Relaxed structures: amorphous La0.5Si0.5O1.27N0.32 on GaN

The learned potential PET-MAD made the insulator by melting and quenching. DFT then relaxed each cell, the stacks only partly.

A periodic stack with two interfaces, and hydrogen caps where the channel is cut (Ga120H18La21N135O60Si21), relaxed in r2SCAN:
375
Lattice="9.5674 5.5237 0 -9.5674 5.5237 0 0 0 47.1042" pbc="T T T"
Ga 1.531 2.806 0.008
Ga -3.193 5.499 0.006
Ga -0.046 5.476 0.015
Ga -6.432 5.504 0.166
Ga -4.845 8.233 0.186
Ga 1.57 8.261 0.245
Ga -4.765 2.751 0.301
N -0.031 1.835 0.619
N 4.706 4.578 0.648
N 7.959 4.604 0.595
N 6.349 7.264 0.594
N -0.045 7.354 0.593
N 3.185 7.359 0.645
N 3.101 1.838 0.704
N -4.794 4.586 0.711
N -1.638 4.581 0.656
N 1.571 4.628 0.691
N -3.205 7.331 0.704
N 1.548 10.095 0.673
Ga 7.974 4.609 2.541
Ga -0.002 1.841 2.552
Ga 3.17 1.856 2.63
Ga -4.776 4.614 2.65
Ga -1.6 4.596 2.581
Ga 1.596 4.603 2.589
Ga 4.773 4.612 2.579
Ga 3.187 7.346 2.636
Ga 6.401 7.337 2.583
Ga -3.183 7.359 2.615
Ga -0.026 7.354 2.596
Ga 1.576 10.136 2.622
N 0 0 3.237
N -4.784 2.762 3.237
N -1.595 2.762 3.237
N 1.595 2.762 3.237
N 4.784 2.762 3.237
N -6.378 5.524 3.237
N -3.189 5.524 3.237
N 0 5.524 3.237
N 3.189 5.524 3.237
N 6.378 5.524 3.237
N -1.595 8.286 3.237
N 1.595 8.286 3.237
Ga 0 0 5.194
Ga -4.784 2.762 5.194
Ga -1.595 2.762 5.194
Ga 1.595 2.762 5.194
Ga 4.784 2.762 5.194
Ga -6.378 5.524 5.194
Ga -3.189 5.524 5.194
Ga 0 5.524 5.194
Ga 3.189 5.524 5.194
Ga 6.378 5.524 5.194
Ga -1.595 8.286 5.194
Ga 1.595 8.286 5.194
N -3.189 1.841 5.835
N 0 1.841 5.835
N 3.189 1.841 5.835
N -7.973 4.603 5.835
N -4.784 4.603 5.835
N -1.595 4.603 5.835
N 1.595 4.603 5.835
N 4.784 4.603 5.835
N 7.973 4.603 5.835
N -3.189 7.365 5.835
N 0 7.365 5.835
N 3.189 7.365 5.835
Ga -3.189 1.841 7.792
Ga 0 1.841 7.792
Ga 3.189 1.841 7.792
Ga -7.973 4.603 7.792
Ga -4.784 4.603 7.792
Ga -1.595 4.603 7.792
Ga 1.595 4.603 7.792
Ga 4.784 4.603 7.792
Ga 7.973 4.603 7.792
Ga -3.189 7.365 7.792
Ga 0 7.365 7.792
Ga 3.189 7.365 7.792
N 0 0 8.432
N -4.784 2.762 8.432
N -1.595 2.762 8.432
N 1.595 2.762 8.432
N 4.784 2.762 8.432
N -6.378 5.524 8.432
N -3.189 5.524 8.432
N 0 5.524 8.432
N 3.189 5.524 8.432
N 6.378 5.524 8.432
N -1.595 8.286 8.432
N 1.595 8.286 8.432
Ga 0 0 10.389
Ga -4.784 2.762 10.389
Ga -1.595 2.762 10.389
Ga 1.595 2.762 10.389
Ga 4.784 2.762 10.389
Ga -6.378 5.524 10.389
Ga -3.189 5.524 10.389
Ga 0 5.524 10.389
Ga 3.189 5.524 10.389
Ga 6.378 5.524 10.389
Ga -1.595 8.286 10.389
Ga 1.595 8.286 10.389
N -3.189 1.841 11.029
N 0 1.841 11.029
N 3.189 1.841 11.029
N -7.973 4.603 11.029
N -4.784 4.603 11.029
N -1.595 4.603 11.029
N 1.595 4.603 11.029
N 4.784 4.603 11.029
N 7.973 4.603 11.029
N -3.189 7.365 11.029
N 0 7.365 11.029
N 3.189 7.365 11.029
H -3.189 1.841 12.049
H 0 1.841 12.049
H 3.189 1.841 12.049
H -7.973 4.603 12.049
H -1.595 4.603 12.049
H 4.784 4.603 12.049
H -3.189 7.365 12.049
H 0 7.365 12.049
H 3.189 7.365 12.049
H -3.189 1.841 16.009
H 0 1.841 16.009
H 3.189 1.841 16.009
H -7.973 4.603 16.009
H -1.595 4.603 16.009
H 4.784 4.603 16.009
H -3.189 7.365 16.009
H 0 7.365 16.009
H 3.189 7.365 16.009
N -3.189 1.841 17.029
N 0 1.841 17.029
N 3.189 1.841 17.029
N -7.973 4.603 17.029
N -4.784 4.603 17.029
N -1.595 4.603 17.029
N 1.595 4.603 17.029
N 4.784 4.603 17.029
N 7.973 4.603 17.029
N -3.189 7.365 17.029
N 0 7.365 17.029
N 3.189 7.365 17.029
Ga 0 0 17.669
Ga -4.784 2.762 17.669
Ga -1.595 2.762 17.669
Ga 1.595 2.762 17.669
Ga 4.784 2.762 17.669
Ga -6.378 5.524 17.669
Ga -3.189 5.524 17.669
Ga 0 5.524 17.669
Ga 3.189 5.524 17.669
Ga 6.378 5.524 17.669
Ga -1.595 8.286 17.669
Ga 1.595 8.286 17.669
N 0 0 19.626
N -4.784 2.762 19.626
N -1.595 2.762 19.626
N 1.595 2.762 19.626
N 4.784 2.762 19.626
N -6.378 5.524 19.626
N -3.189 5.524 19.626
N 0 5.524 19.626
N 3.189 5.524 19.626
N 6.378 5.524 19.626
N -1.595 8.286 19.626
N 1.595 8.286 19.626
Ga -3.189 1.841 20.266
Ga 0 1.841 20.266
Ga 3.189 1.841 20.266
Ga -7.973 4.603 20.266
Ga -4.784 4.603 20.266
Ga -1.595 4.603 20.266
Ga 1.595 4.603 20.266
Ga 4.784 4.603 20.266
Ga 7.973 4.603 20.266
Ga -3.189 7.365 20.266
Ga 0 7.365 20.266
Ga 3.189 7.365 20.266
N -3.189 1.841 22.223
N 0 1.841 22.223
N 3.189 1.841 22.223
N -7.973 4.603 22.223
N -4.784 4.603 22.223
N -1.595 4.603 22.223
N 1.595 4.603 22.223
N 4.784 4.603 22.223
N 7.973 4.603 22.223
N -3.189 7.365 22.223
N 0 7.365 22.223
N 3.189 7.365 22.223
Ga 0 0 22.863
Ga -4.784 2.762 22.863
Ga -1.595 2.762 22.863
Ga 1.595 2.762 22.863
Ga 4.784 2.762 22.863
Ga -6.378 5.524 22.863
Ga -3.189 5.524 22.863
Ga 0 5.524 22.863
Ga 3.189 5.524 22.863
Ga 6.378 5.524 22.863
Ga -1.595 8.286 22.863
Ga 1.595 8.286 22.863
N 0 0 24.82
N -4.784 2.762 24.82
N -1.595 2.762 24.82
N 1.595 2.762 24.82
N 4.784 2.762 24.82
N -6.378 5.524 24.82
N -3.189 5.524 24.82
N 0 5.524 24.82
N 3.189 5.524 24.82
N 6.378 5.524 24.82
N -1.595 8.286 24.82
N 1.595 8.286 24.82
Ga -0.015 1.849 25.432
Ga 3.182 1.837 25.382
Ga -7.973 4.604 25.424
Ga 1.592 4.62 25.434
Ga 4.79 4.634 25.443
Ga -3.16 7.346 25.449
Ga -3.176 1.855 25.535
Ga -4.771 4.59 25.493
Ga -1.592 4.603 25.507
Ga -0.007 7.363 25.462
Ga 3.21 7.375 25.454
Ga -1.593 10.12 25.498
N 0.027 1.874 27.341
N 3.218 1.873 27.322
N -7.934 4.62 27.356
N -4.761 4.594 27.439
N 4.819 4.644 27.446
N 1.622 4.655 27.359
N -3.16 7.363 27.414
N 0.006 7.379 27.387
N 3.259 7.385 27.375
N -3.115 1.878 27.496
N -1.573 4.643 27.452
N -1.547 10.121 27.453
Ga -4.746 8.303 27.692
Ga 0.047 0.043 27.945
Ga 1.605 2.828 27.879
Ga -6.336 5.549 27.932
Ga 1.626 8.297 27.898
Ga 3.208 5.564 28.009
Ga 0.015 5.549 28.059
Ga -4.735 2.752 28.2
Ga -1.486 2.809 28.195
Ga -3.178 5.523 28.172
Ga 6.458 5.562 28.163
Ga -1.567 8.262 28.168
O 1.739 2.7 29.702
O 1.71 8.109 29.73
O 0.352 0.286 29.775
O -6.589 5.882 29.755
O 6.496 5.41 29.948
O 0.46 5.668 29.864
O 3.048 5.738 29.876
O -1.088 3.048 29.952
O -3.364 5.524 29.951
O -1.648 8.109 29.961
O 4.832 8.255 30.031
Si 1.644 1.172 30.265
Si 1.705 6.604 30.313
La -6.242 4.08 31.321
La -1.184 9.895 31.25
La -2.806 3.506 31.416
La 4.913 5.386 31.668
O 1.652 1.405 31.829
La 0.78 3.852 31.77
La -3.34 6.894 31.84
O 1.728 6.682 31.927
O 6.296 3.671 32.165
O -1.298 5.306 32.323
N 1.175 9.416 32.438
N -4.511 4.826 32.592
O 6.42 6.94 32.6
O 3.139 4.099 32.716
Si 1.261 7.878 33.065
N -0.752 2.569 33.485
O 8.338 5.385 33.547
O -0.296 7.446 33.489
Si -1.952 1.35 33.698
Si -0.998 5.936 33.809
La -8.431 5.909 33.862
Si 3.223 3.285 34.128
O -5.467 7.476 34.097
O 2.282 7.551 34.255
O 1.641 2.859 34.377
O -2.407 6.503 34.409
N 0.122 5.054 34.695
Si 0.077 3.375 34.786
La -4.681 5.342 34.872
O -7.067 4.911 35.238
N -2.504 1.518 35.271
La -1.444 8.903 35.27
O 3.527 4.297 35.408
O 6.132 4.035 35.822
La 1.988 6.487 36.181
O 9.14 5.491 36.295
Si -1.262 1.345 36.434
N -0.142 2.665 36.354
Si 4.794 4.668 36.45
Si 5.923 7.399 36.504
N -3.822 3.531 36.749
N 4.632 6.346 36.68
O 0.216 8.28 36.87
O -5.52 5.55 37.243
La -7.922 4.874 37.333
O 7.197 6.871 37.665
Si 0.782 2.909 37.815
Si -4.92 4.146 37.818
O 4.631 4.021 37.938
O 1.498 4.402 37.891
O 3.343 8.633 37.917
O 1.739 1.645 38.138
O -2.632 6.883 38.61
O 2.042 6.677 38.704
La -4.865 7.337 38.692
O -0.312 2.986 38.99
La -0.802 8.013 39.207
O -4.521 4.578 39.327
Si 1.398 5.282 39.361
La 5.64 5.809 39.431
Si 2.769 8.009 39.359
La -2.113 4.447 39.494
O -0.135 5.739 39.591
N 1.706 9.197 39.881
O 7.754 4.637 40.083
O 3.918 7.478 40.336
La -0.451 1.185 40.417
N -2.672 2.114 40.466
N 2.266 4.754 40.659
O -4.821 7.32 40.879
Si 1.258 9.149 41.544
O -0.13 8.285 41.637
La -4.909 4.349 41.671
O -2.636 4.78 41.745
O 5.605 5.677 41.864
O 0.547 2.748 41.977
Si 1.841 3.782 41.958
O -8.75 5.155 42.004
Si 6.47 7.096 42.01
Si -5.021 7.773 42.426
O 2.476 8.608 42.483
La -1.722 9.795 42.501
O -1.666 1.179 42.713
La 3.453 6.387 42.713
N 3.131 3.11 42.753
O -4.093 2.496 42.927
O 1.211 4.884 43.141
N -3.607 8.493 43.099
N -5.306 6.226 43.2
La -1.416 3.905 43.459
La 1.668 1.08 43.727
Si -3.458 8.757 44.721
Si 1.488 4.776 44.767
Si -4.863 6.174 44.78
O -9.25 5.54 45.213
N 2.792 5.754 45.158
O -1.872 2.802 45.271
O 1.525 3.165 45.277
O 6.004 4.774 45.27
O 0.001 5.284 45.305
O -3.521 5.424 45.291
O -1.995 8.242 45.267
O -4.681 7.795 45.442
O -6.227 5.615 45.485
Ga -1.618 2.737 47.006
Ga 6.317 5.4 46.986
Ga 3.152 5.511 46.951
Ga 9.54 5.535 46.951
Ga -1.651 8.288 47.056

A periodic stack with two interfaces, and hydrogen caps where the channel is cut (Ga120H18La21N135O60Si21), relaxed in r2SCAN:
375
Lattice="9.5674 5.5237 0 -9.5674 5.5237 0 0 0 48.2825" pbc="T T T"
Ga 1.559 8.285 0.016
Ga 4.758 2.751 0.074
Ga 9.523 5.534 0.099
Ga -6.499 5.584 0.087
Ga -1.576 8.274 0.097
Ga -3.134 5.479 0.464
N 6.32 7.36 0.509
N -0.04 1.881 0.587
N 1.637 4.63 0.555
N 0.009 7.318 0.625
N 3.17 7.358 0.599
N 3.147 1.874 0.7
N -4.809 4.633 0.66
N -1.532 4.576 0.681
N 4.816 4.591 0.698
N 7.948 4.591 0.718
N -3.17 7.341 0.699
N 1.53 10.107 0.716
Ga 0 1.858 2.545
Ga 1.609 4.607 2.512
Ga 6.375 7.361 2.523
Ga 3.174 1.856 2.608
Ga -4.809 4.593 2.643
Ga -1.547 4.581 2.625
Ga 4.785 4.613 2.598
Ga 7.965 4.61 2.626
Ga 0.009 7.348 2.572
Ga 3.183 7.35 2.558
Ga 1.578 10.119 2.627
Ga -3.189 7.389 2.657
N 0 0 3.237
N -4.784 2.762 3.237
N -1.595 2.762 3.237
N 1.595 2.762 3.237
N 4.784 2.762 3.237
N -6.378 5.524 3.237
N -3.189 5.524 3.237
N 0 5.524 3.237
N 3.189 5.524 3.237
N 6.378 5.524 3.237
N -1.595 8.286 3.237
N 1.595 8.286 3.237
Ga 0 0 5.194
Ga -4.784 2.762 5.194
Ga -1.595 2.762 5.194
Ga 1.595 2.762 5.194
Ga 4.784 2.762 5.194
Ga -6.378 5.524 5.194
Ga -3.189 5.524 5.194
Ga 0 5.524 5.194
Ga 3.189 5.524 5.194
Ga 6.378 5.524 5.194
Ga -1.595 8.286 5.194
Ga 1.595 8.286 5.194
N -3.189 1.841 5.835
N 0 1.841 5.835
N 3.189 1.841 5.835
N -7.973 4.603 5.835
N -4.784 4.603 5.835
N -1.595 4.603 5.835
N 1.595 4.603 5.835
N 4.784 4.603 5.835
N 7.973 4.603 5.835
N -3.189 7.365 5.835
N 0 7.365 5.835
N 3.189 7.365 5.835
Ga -3.189 1.841 7.792
Ga 0 1.841 7.792
Ga 3.189 1.841 7.792
Ga -7.973 4.603 7.792
Ga -4.784 4.603 7.792
Ga -1.595 4.603 7.792
Ga 1.595 4.603 7.792
Ga 4.784 4.603 7.792
Ga 7.973 4.603 7.792
Ga -3.189 7.365 7.792
Ga 0 7.365 7.792
Ga 3.189 7.365 7.792
N 0 0 8.432
N -4.784 2.762 8.432
N -1.595 2.762 8.432
N 1.595 2.762 8.432
N 4.784 2.762 8.432
N -6.378 5.524 8.432
N -3.189 5.524 8.432
N 0 5.524 8.432
N 3.189 5.524 8.432
N 6.378 5.524 8.432
N -1.595 8.286 8.432
N 1.595 8.286 8.432
Ga 0 0 10.389
Ga -4.784 2.762 10.389
Ga -1.595 2.762 10.389
Ga 1.595 2.762 10.389
Ga 4.784 2.762 10.389
Ga -6.378 5.524 10.389
Ga -3.189 5.524 10.389
Ga 0 5.524 10.389
Ga 3.189 5.524 10.389
Ga 6.378 5.524 10.389
Ga -1.595 8.286 10.389
Ga 1.595 8.286 10.389
N -3.189 1.841 11.029
N 0 1.841 11.029
N 3.189 1.841 11.029
N -7.973 4.603 11.029
N -4.784 4.603 11.029
N -1.595 4.603 11.029
N 1.595 4.603 11.029
N 4.784 4.603 11.029
N 7.973 4.603 11.029
N -3.189 7.365 11.029
N 0 7.365 11.029
N 3.189 7.365 11.029
H -3.189 1.841 12.049
H 0 1.841 12.049
H 3.189 1.841 12.049
H -7.973 4.603 12.049
H -1.595 4.603 12.049
H 4.784 4.603 12.049
H -3.189 7.365 12.049
H 0 7.365 12.049
H 3.189 7.365 12.049
H -3.189 1.841 16.009
H 0 1.841 16.009
H 3.189 1.841 16.009
H -7.973 4.603 16.009
H -1.595 4.603 16.009
H 4.784 4.603 16.009
H -3.189 7.365 16.009
H 0 7.365 16.009
H 3.189 7.365 16.009
N -3.189 1.841 17.029
N 0 1.841 17.029
N 3.189 1.841 17.029
N -7.973 4.603 17.029
N -4.784 4.603 17.029
N -1.595 4.603 17.029
N 1.595 4.603 17.029
N 4.784 4.603 17.029
N 7.973 4.603 17.029
N -3.189 7.365 17.029
N 0 7.365 17.029
N 3.189 7.365 17.029
Ga 0 0 17.669
Ga -4.784 2.762 17.669
Ga -1.595 2.762 17.669
Ga 1.595 2.762 17.669
Ga 4.784 2.762 17.669
Ga -6.378 5.524 17.669
Ga -3.189 5.524 17.669
Ga 0 5.524 17.669
Ga 3.189 5.524 17.669
Ga 6.378 5.524 17.669
Ga -1.595 8.286 17.669
Ga 1.595 8.286 17.669
N 0 0 19.626
N -4.784 2.762 19.626
N -1.595 2.762 19.626
N 1.595 2.762 19.626
N 4.784 2.762 19.626
N -6.378 5.524 19.626
N -3.189 5.524 19.626
N 0 5.524 19.626
N 3.189 5.524 19.626
N 6.378 5.524 19.626
N -1.595 8.286 19.626
N 1.595 8.286 19.626
Ga -3.189 1.841 20.266
Ga 0 1.841 20.266
Ga 3.189 1.841 20.266
Ga -7.973 4.603 20.266
Ga -4.784 4.603 20.266
Ga -1.595 4.603 20.266
Ga 1.595 4.603 20.266
Ga 4.784 4.603 20.266
Ga 7.973 4.603 20.266
Ga -3.189 7.365 20.266
Ga 0 7.365 20.266
Ga 3.189 7.365 20.266
N -3.189 1.841 22.223
N 0 1.841 22.223
N 3.189 1.841 22.223
N -7.973 4.603 22.223
N -4.784 4.603 22.223
N -1.595 4.603 22.223
N 1.595 4.603 22.223
N 4.784 4.603 22.223
N 7.973 4.603 22.223
N -3.189 7.365 22.223
N 0 7.365 22.223
N 3.189 7.365 22.223
Ga 0 0 22.863
Ga -4.784 2.762 22.863
Ga -1.595 2.762 22.863
Ga 1.595 2.762 22.863
Ga 4.784 2.762 22.863
Ga -6.378 5.524 22.863
Ga -3.189 5.524 22.863
Ga 0 5.524 22.863
Ga 3.189 5.524 22.863
Ga 6.378 5.524 22.863
Ga -1.595 8.286 22.863
Ga 1.595 8.286 22.863
N 0 0 24.82
N -4.784 2.762 24.82
N -1.595 2.762 24.82
N 1.595 2.762 24.82
N 4.784 2.762 24.82
N -6.378 5.524 24.82
N -3.189 5.524 24.82
N 0 5.524 24.82
N 3.189 5.524 24.82
N 6.378 5.524 24.82
N -1.595 8.286 24.82
N 1.595 8.286 24.82
Ga -3.18 1.842 25.422
Ga -0.01 1.839 25.436
Ga -4.779 4.591 25.382
Ga 3.211 7.35 25.448
Ga 3.194 1.852 25.454
Ga -7.961 4.636 25.466
Ga -1.601 4.613 25.523
Ga 1.597 4.612 25.49
Ga 4.779 4.614 25.45
Ga -3.188 7.374 25.468
Ga -0.029 7.35 25.488
Ga -1.59 10.11 25.512
N -3.156 1.834 27.326
N -0.025 1.821 27.34
N -4.78 4.51 27.252
N 3.199 1.879 27.41
N 1.598 4.609 27.429
N 4.782 4.673 27.368
N -3.212 7.398 27.388
N 3.204 7.367 27.435
N -7.891 4.665 27.53
N -1.641 4.657 27.54
N 0 7.366 27.485
N -1.566 10.083 27.5
Ga 1.609 8.307 27.736
Ga 1.556 2.744 27.938
Ga 6.407 5.546 27.938
Ga -4.728 2.747 27.99
Ga -1.595 2.762 28.045
Ga 4.791 2.838 27.996
Ga -6.164 5.581 28.046
Ga -3.356 5.569 28.014
Ga 0.004 0.013 28.121
Ga 0.022 5.505 28.224
Ga 3.172 5.54 28.19
Ga -1.649 8.228 28.318
O -4.807 5.929 29.372
O 1.262 2.492 29.752
O -4.304 2.825 29.769
O 4.889 3.36 29.812
N -1.569 2.372 29.903
O 6.163 5.828 29.883
O 0.074 0.171 29.962
O 0.414 5.408 30.002
N 3.376 5.566 30.056
N -1.831 7.788 30.105
Si -0.056 1.72 30.454
Si -3.126 1.963 30.467
Si 4.851 4.892 30.462
La -3.757 7.044 31.09
La 1.928 4.124 31.371
La -0.005 7.155 31.505
O 0.15 2.138 31.997
O 5.062 4.717 32.041
O -3.262 2.036 32.062
O -2.274 5.639 32.459
O 1.888 7.89 32.764
O 0.345 5.11 32.851
La -1.416 3.42 33.214
La 4.004 6.966 33.231
O -3.679 7.539 33.511
O 2.757 4.962 33.596
O -1.12 7.739 33.638
La 6.737 4.274 33.775
Si -2.341 6.655 33.755
Si 1.263 5.033 34.261
O 6.006 6.416 34.687
O -0.632 10.456 34.681
O 0.717 3.603 34.825
La 1.044 8.476 34.86
O -2.278 5.724 35.071
O 3.502 8.323 35.141
O 1.06 6.273 35.233
N -2.18 3.112 35.565
Si 6.529 7.202 36.014
O -2.634 9.43 35.992
Si -2.806 4.589 36.119
O -4.447 4.622 36.182
Si -1.263 10.237 36.173
Si -5.316 3.198 36.532
O 7.813 6.258 36.739
La 0.18 2.651 36.85
O -0.128 9.552 37.076
N 5.343 7.56 37.17
O -2.398 5.087 37.62
O -6.338 3.746 37.67
O 1.751 1.435 38.031
O 0.221 4.626 38.165
La -5.152 5.912 38.584
Si -1.305 4.499 38.725
O -1.475 2.877 38.765
O 2.236 6.94 38.82
La 1.105 8.853 38.982
La 7.175 6.167 39.209
O 4.878 5.036 39.54
O -4.366 7.874 39.473
Si 1.306 1.156 39.594
La 4.268 7.67 39.569
O -0.119 0.309 39.73
La 2.214 4.86 39.818
O -4.896 4.356 40.116
O -1.643 5.342 40.062
O -7.13 5.644 40.111
Si 5.466 3.701 40.321
O -0.241 7.631 40.348
O 1.273 2.575 40.359
O 7.014 4.189 40.628
O -3.063 2.163 40.911
Si -0.679 6.259 41.09
O 0.492 5.136 41.377
O 3.164 6.339 41.364
O 4.628 3.452 41.736
O 2.01 8.714 41.746
La -0.469 2.849 41.949
La -0.575 9.738 42.034
La -5.993 5.017 42.129
Si -3.577 2.852 42.306
O -3.242 4.509 42.355
N -1.427 6.718 42.534
Si 2.866 7.471 42.484
O 0.345 0.825 42.643
N 4.415 8.188 42.834
Si -2.755 5.908 43.119
Si 4.514 2.758 43.208
O -2.51 2.23 43.371
N -4.205 6.794 43.402
O 2.963 2.403 43.614
O 2.063 6.832 43.761
O -0.184 3.683 44.186
O 4.899 4.046 44.226
O -6.899 4.384 44.327
N -0.916 9.673 44.28
O -2.302 5.35 44.669
La -0.081 7.381 44.73
La 2.127 4.489 44.806
La 1.071 0.939 44.878
La 5.786 7.28 45.178
Si -1.125 4.288 45.422
La -4.518 6.126 45.721
Si -1.466 9.947 45.83
Si -6.739 3.944 45.882
Si 5.045 4.236 45.892
N -0.078 5.409 46.225
O 1.559 2.756 46.341
N -2.048 3.152 46.294
N 6.54 5.095 46.265
N 3.818 5.377 46.308
O -5.273 3.225 46.356
O 1.653 8.454 46.423
N -6.681 5.506 46.538
N -4.607 8.205 46.516
O 9.185 5.464 46.56
O -1.392 8.45 46.559
Ga -1.637 2.791 48.087
Ga 0.026 5.497 48.102
Ga 3.285 5.501 48.128
Ga 1.589 2.783 48.162
Ga 6.386 5.456 48.234
Ga -4.869 2.815 48.253
